Relaxed structures from a DFT study of these cases:
- the reaction O-H* + Hf(NMe2)4 → O-Hf(NMe2)3* + HNMe2 (Hf(NMe2)4 = tetrakis(dimethylamido)hafnium) at a full inhibitor layer of (dimethylamino)trimethylsilane (bound by SiMe3(NMe2) + H* → SiC3H9* + C2H7N; 2.0 per nm²), less one molecule per cell, on β-Si3N4(0001) with 6.0 OH and 6.0 NH per nm²
- the reaction N-H* + Hf(NMe2)4 → N-Hf(NMe2)3* + HNMe2 (Hf(NMe2)4 = tetrakis(dimethylamido)hafnium) at a full inhibitor layer of (dimethylamino)trimethylsilane (bound by SiMe3(NMe2) + H* → SiC3H9* + C2H7N; 2.0 per nm²), less one molecule per cell, on β-Si3N4(0001) with 6.0 OH and 6.0 NH per nm²
- tetrakis(dimethylamido)hafnium adsorbed on a full inhibitor layer of (dimethylamino)trimethylsilane (bound by SiMe3(NMe2) + H* → SiC3H9* + C2H7N; 2.0 per nm²), less one molecule per cell, on β-Si3N4(0001) with 6.0 OH and 6.0 NH per nm²
- the reaction O-[C3H9Si]* + Hf(NMe2)4 → O-Hf(NMe2)3* + [C3H9Si]NMe2 (Hf(NMe2)4 = tetrakis(dimethylamido)hafnium) at a full inhibitor layer of (dimethylamino)trimethylsilane (bound by SiMe3(NMe2) + H* → SiC3H9* + C2H7N; 2.0 per nm²), less one molecule per cell, on β-Si3N4(0001) with 6.0 OH and 6.0 NH per nm²
- the reaction O-[C3H9Si]* + Hf(NMe2)4 → O-Hf(NMe2)3* + [C3H9Si]NMe2 (Hf(NMe2)4 = tetrakis(dimethylamido)hafnium) at a full inhibitor layer of (dimethylamino)trimethylsilane (bound by SiMe3(NMe2) + H* → SiC3H9* + C2H7N; 2.0 per nm²) on β-Si3N4(0001) with 6.0 OH and 6.0 NH per nm²
- the reaction O-H* + Hf(NMe2)4 → O-Hf(NMe2)3* + HNMe2 (Hf(NMe2)4 = tetrakis(dimethylamido)hafnium) at a full inhibitor layer of (dimethylamino)trimethylsilane (bound by SiMe3(NMe2) + H* → SiC3H9* + C2H7N; 2.0 per nm²) on β-Si3N4(0001) with 6.0 OH and 6.0 NH per nm²
- tetrakis(dimethylamido)hafnium adsorbed on a full inhibitor layer of (dimethylamino)trimethylsilane (bound by SiMe3(NMe2) + H* → SiC3H9* + C2H7N; 2.0 per nm²) on β-Si3N4(0001) with 6.0 OH and 6.0 NH per nm²
- the reaction N-H* + Hf(NMe2)4 → N-Hf(NMe2)3* + HNMe2 (Hf(NMe2)4 = tetrakis(dimethylamido)hafnium) at a full inhibitor layer of (dimethylamino)trimethylsilane (bound by SiMe3(NMe2) + H* → SiC3H9* + C2H7N; 2.0 per nm²) on β-Si3N4(0001) with 6.0 OH and 6.0 NH per nm²

They can include metastable forms and reference structures, such as a clean host or a free molecule. Learned potentials proposed many of the starting structures, and made any amorphous part.

A slab (C14H76HfN64O9Si47), relaxed in r2SCAN+rVV10 with the first 60 atoms held:
211
Lattice="13.1581 0 0 -6.5791 11.3953 0 0 0 27.5" pbc="T T F"
H 10.907 0.976 6
H 6.859 1.361 6
H 1.971 1.461 6
H 4.328 4.775 6
H 0.28 5.159 6
H 8.55 5.26 6
H -2.251 8.573 6
H 6.859 8.958 6
H 1.971 9.058 6
H 4.546 1.866 6.36
H -0.657 2.727 6.36
H 9.269 3.005 6.359
H -2.033 5.664 6.36
H 5.922 6.525 6.36
H 2.689 6.803 6.359
H 4.546 9.463 6.36
H -0.657 10.323 6.36
H -3.89 10.602 6.359
N 8.772 0 7.197
Si 10.487 0.212 7.197
Si 7.731 1.379 7.197
Si 1.52 2.207 7.197
N -0.203 2.392 7.197
N 4.609 2.426 7.197
N 8.752 2.779 7.197
N 2.193 3.798 7.197
Si 3.908 4.011 7.197
Si 1.152 5.177 7.197
Si 8.099 6.006 7.197
N -1.97 6.225 7.197
N 6.376 6.191 7.197
N 2.173 6.577 7.197
N -4.386 7.597 7.197
Si -2.672 7.809 7.197
Si 7.731 8.975 7.197
Si 1.52 9.804 7.197
N -0.203 9.989 7.197
N 4.609 10.023 7.197
N -4.406 10.375 7.197
N 4.386 0 8.649
N 10.985 1.02 8.649
N 1.97 1.372 8.649
N 6.783 1.406 8.649
Si 5.059 1.591 8.649
Si -1.152 2.42 8.649
Si 9.251 3.586 8.649
N -2.193 3.799 8.649
N 4.406 4.818 8.649
N 0.203 5.205 8.649
N 8.549 5.171 8.649
Si -1.52 5.389 8.649
Si 5.427 6.218 8.649
Si 2.672 7.384 8.649
N 4.386 7.597 8.649
N -2.173 8.617 8.649
N 1.97 8.969 8.649
N 6.782 9.003 8.649
Si 5.059 9.188 8.649
Si -1.152 10.017 8.649
Si -3.908 11.183 8.649
Si 10.488 0.204 10.101
Si 7.738 1.384 10.093
Si 1.506 2.211 10.096
N -0.22 2.395 10.1
N 4.615 2.406 10.101
N 8.764 2.785 10.096
N 2.193 3.801 10.123
Si 3.914 3.993 10.098
Si 1.16 5.19 10.101
Si 8.088 6.009 10.098
N -1.958 6.217 10.102
N 6.361 6.194 10.101
N 2.191 6.586 10.098
N -4.388 7.6 10.117
Si -2.668 7.801 10.107
Si 7.74 8.989 10.089
Si 1.506 9.803 10.096
N -0.223 9.976 10.105
N 4.611 10.01 10.095
N -4.395 10.389 10.097
N 2.192 11.391 10.112
N 1.974 1.388 11.54
N 6.792 1.377 11.532
N 8.54 5.182 11.545
N 1.966 8.972 11.538
N 6.788 9.03 11.532
N 10.978 1.008 11.554
Si 5.083 1.572 11.56
Si -1.165 2.411 11.567
Si 9.247 3.599 11.558
N -2.19 3.809 11.648
N 4.42 4.788 11.55
N 0.225 5.235 11.558
Si -1.496 5.391 11.565
Si 5.419 6.197 11.564
Si 2.67 7.396 11.56
N -2.191 8.6 11.575
Si 5.066 9.187 11.554
Si -1.159 9.99 11.576
Si -3.909 11.206 11.553
N 4.393 7.592 11.666
N -2.193 11.384 11.67
N -0.139 2.402 12.924
N 8.719 2.725 12.913
Si 10.469 0.24 13.021
Si 7.731 1.351 12.997
Si 1.54 2.22 13.007
N 4.582 2.438 12.968
Si 3.901 4.012 13.016
Si 1.15 5.147 13.03
Si 8.121 5.993 13.01
N 6.413 6.195 12.981
N -2.004 6.253 12.984
N 2.192 6.523 12.969
Si -2.698 7.83 13.044
Si 7.72 8.956 12.983
Si 1.538 9.805 13.003
N -0.153 9.947 12.955
N 4.566 10.043 12.968
N -4.411 10.336 12.963
N 8.746 7.595 13.128
N 2.191 11.382 13.139
N 2.206 3.797 13.167
H 4.126 1.812 13.631
H -2.496 5.602 13.597
H 2.976 6.414 13.612
H 6.119 6.933 13.62
H 4.052 9.42 13.593
H -3.622 10.233 13.601
H -0.603 2.685 13.778
H 8.959 3.174 13.79
H -0.595 10.317 13.789
H 5.957 9.546 14.106
H 1.866 0.422 14.182
H 6.062 2.015 14.23
H 5.291 5.199 14.199
H -0.567 5.778 14.191
H 1.931 8.013 14.178
O 10.995 1.039 14.323
O 2.054 1.369 14.313
O 6.788 1.378 14.322
O 4.377 4.882 14.319
O 0.181 5.173 14.344
O 8.697 5.151 14.285
O 6.716 8.947 14.278
O 2.099 8.967 14.297
O -2.344 8.627 14.425
H 8.944 5.728 15.085
H 0.136 8.354 15.659
H -4.929 10.15 15.845
H 4.471 0.549 15.855
Si 10.958 0.936 15.973
H 9.149 2.598 16.072
H 3.692 9.959 16.096
H 6.15 0.151 16.221
H 0.182 1.572 16.19
H 7.453 7.67 16.198
H 5.456 10.088 16.223
H 8.505 0.98 16.3
H -0.849 2.998 16.258
H 5.36 3.689 16.286
Hf -2.741 8.19 16.344
H 7.155 5.943 16.431
H 2.93 2.404 16.525
H 6.985 3.047 16.538
N 9.195 6.509 16.537
H 0.811 6.973 16.535
C 4.511 10.552 16.513
C 9.339 1.638 16.556
C -0.767 1.953 16.578
C 0.257 7.914 16.65
C 5.177 0.355 16.67
C 7.771 6.79 16.761
H 2.184 0.071 16.917
C -4.723 10.419 16.886
C 6.043 3.283 17.038
H 8.98 4.465 17.013
H -2.515 5.076 17.09
H 0.87 8.606 17.243
H -1.749 10.863 17.204
C 9.599 5.325 17.291
N -1.04 7.695 17.268
H -5.682 10.351 17.42
C 2.788 2.784 17.539
H 2.899 3.88 17.503
N -3.736 9.533 17.472
H 9.331 1.805 17.636
H 4.438 10.488 17.603
H -0.71 1.947 17.67
H 1.753 2.567 17.825
H 6.229 4.073 17.771
H 7.559 6.968 17.824
Si 5.3 1.782 17.872
H 9.479 5.467 18.375
N 3.712 2.159 18.471
H -0.442 6.16 18.586
C -0.941 7.139 18.6
H 7.322 0.863 18.919
C -3.526 9.842 18.874
H -1.931 6.997 19.042
H -3.254 10.899 19.007
C 6.368 1.231 19.305
H -0.366 7.798 19.266
H -2.726 9.229 19.295
H -4.439 9.66 19.459
C 3.487 2.608 19.828
H 5.901 0.413 19.86
H 6.584 2.038 20.007
H 3.63 3.695 19.95
H 2.458 2.384 20.135
H 4.157 2.1 20.522

A slab (C9H61HfN63O9Si46), relaxed in r2SCAN+rVV10 with the first 60 atoms held:
189
Lattice="13.1581 0 0 -6.5791 11.3953 0 0 0 27.5" pbc="T T F"
H 10.907 0.976 6
H 6.859 1.361 6
H 1.971 1.461 6
H 4.328 4.775 6
H 0.28 5.159 6
H 8.55 5.26 6
H -2.251 8.573 6
H 6.859 8.958 6
H 1.971 9.058 6
H 4.546 1.866 6.36
H -0.657 2.727 6.36
H 9.269 3.005 6.359
H -2.033 5.664 6.36
H 5.922 6.525 6.36
H 2.689 6.803 6.359
H 4.546 9.463 6.36
H -0.657 10.323 6.36
H -3.89 10.602 6.359
N 8.772 0 7.197
Si 10.487 0.212 7.197
Si 7.731 1.379 7.197
Si 1.52 2.207 7.197
N -0.203 2.392 7.197
N 4.609 2.426 7.197
N 8.752 2.779 7.197
N 2.193 3.798 7.197
Si 3.908 4.011 7.197
Si 1.152 5.177 7.197
Si 8.099 6.006 7.197
N -1.97 6.225 7.197
N 6.376 6.191 7.197
N 2.173 6.577 7.197
N -4.386 7.597 7.197
Si -2.672 7.809 7.197
Si 7.731 8.975 7.197
Si 1.52 9.804 7.197
N -0.203 9.989 7.197
N 4.609 10.023 7.197
N -4.406 10.375 7.197
N 4.386 0 8.649
N 10.985 1.02 8.649
N 1.97 1.372 8.649
N 6.783 1.406 8.649
Si 5.059 1.591 8.649
Si -1.152 2.42 8.649
Si 9.251 3.586 8.649
N -2.193 3.799 8.649
N 4.406 4.818 8.649
N 0.203 5.205 8.649
N 8.549 5.171 8.649
Si -1.52 5.389 8.649
Si 5.427 6.218 8.649
Si 2.672 7.384 8.649
N 4.386 7.597 8.649
N -2.173 8.617 8.649
N 1.97 8.969 8.649
N 6.782 9.003 8.649
Si 5.059 9.188 8.649
Si -1.152 10.017 8.649
Si -3.908 11.183 8.649
Si 10.487 0.204 10.101
Si 7.736 1.384 10.098
Si 1.505 2.213 10.095
N -0.221 2.396 10.099
N 4.617 2.408 10.1
N 8.755 2.792 10.1
N 2.195 3.802 10.121
Si 3.917 3.995 10.099
Si 1.162 5.191 10.097
Si 8.088 6.008 10.101
N -1.966 6.212 10.097
N 6.36 6.193 10.104
N 2.193 6.588 10.099
N 8.767 7.599 10.117
Si -2.671 7.798 10.098
Si 7.737 8.99 10.094
Si 1.51 9.804 10.097
N -0.218 9.98 10.099
N 4.614 10.01 10.099
N -4.398 10.39 10.097
N 2.192 11.394 10.112
N 1.97 1.389 11.539
N 6.79 1.38 11.538
N 0.22 5.231 11.546
N 1.982 8.979 11.539
N 6.792 9.035 11.544
N 10.973 1.008 11.554
Si 5.081 1.571 11.559
Si -1.17 2.409 11.564
Si 9.232 3.596 11.569
N 4.423 4.789 11.554
N 8.539 5.188 11.56
Si -1.501 5.381 11.555
Si 5.421 6.199 11.568
Si 2.673 7.399 11.561
N -2.189 8.601 11.551
Si 5.069 9.194 11.564
Si -1.159 9.992 11.563
Si -3.909 11.209 11.551
N 10.955 3.803 11.655
N 4.397 7.596 11.675
N -2.194 11.384 11.656
N -0.144 2.411 12.917
N 8.682 2.734 12.931
N -0.148 9.949 12.928
Si 10.461 0.251 13.026
Si 7.708 1.339 13.018
Si 1.533 2.22 13.004
N 4.574 2.433 12.965
Si 3.901 4.009 13.019
Si 1.149 5.141 13.014
Si 8.126 6.02 13.016
N -2.009 6.247 12.968
N 6.419 6.204 12.987
N 2.185 6.521 12.964
Si -2.679 7.834 13.02
Si 7.729 8.974 12.996
Si 1.536 9.804 13.007
N 4.569 10.056 12.981
N -4.404 10.349 12.966
N -4.396 7.613 13.136
N 2.186 11.383 13.145
N 2.206 3.795 13.162
H 4.121 1.805 13.627
H -2.501 5.602 13.585
H 2.963 6.419 13.616
H 6.114 6.937 13.628
H 4.062 9.432 13.61
H -3.625 10.257 13.616
H -0.601 2.713 13.767
H 9.034 3.101 13.807
H -0.626 10.16 13.794
H -0.591 5.763 14.109
H 5.976 9.569 14.134
H 1.836 0.418 14.178
H 5.295 5.184 14.209
H 1.879 8.016 14.197
O 10.962 1.093 14.311
O 6.753 1.333 14.342
O 2.017 1.367 14.317
H 6.04 1.985 14.254
O 4.381 4.871 14.324
O 0.156 5.166 14.307
O 8.699 5.208 14.334
O -2.238 8.655 14.342
O 2.057 8.967 14.319
O 6.734 8.97 14.298
H 8.976 5.816 15.054
H 3.728 0.716 15.857
Si 10.946 1.135 15.963
H -1.119 3.361 16.049
H 0.087 2.079 16.116
H 8.98 2.649 16.138
H -1.516 10.963 16.054
H -0.818 6.519 16.151
H 0.742 7.332 16.211
H 7.693 8.09 16.237
H 8.491 0.968 16.284
Hf -2.611 8.523 16.301
H 3.975 10.111 16.278
H 5.713 10.46 16.263
H 7.325 6.378 16.382
C -0.909 2.369 16.462
C -2.421 11.362 16.533
C 9.27 1.682 16.559
C 4.74 10.821 16.607
N -3.79 6.882 16.723
H 1.482 0.129 16.756
C -0.166 7.127 16.793
C 7.939 7.187 16.805
N -3.379 10.3 16.831
H 9.151 4.808 17.105
N -0.835 8.343 17.211
H 4.488 0.482 17.445
H -2.399 5.468 17.44
H 0.913 9.498 17.449
C -4.597 10.809 17.422
C 9.691 5.685 17.488
H 9.268 1.786 17.648
H -0.866 2.474 17.55
H 0.108 6.489 17.645
H -5.293 9.996 17.633
H 4.752 10.808 17.7
H 7.614 7.33 17.845
C 0.013 9.201 18.006
H -0.524 10.105 18.297
H -4.39 11.332 18.366
H 9.415 5.796 18.545
H 0.344 8.695 18.923
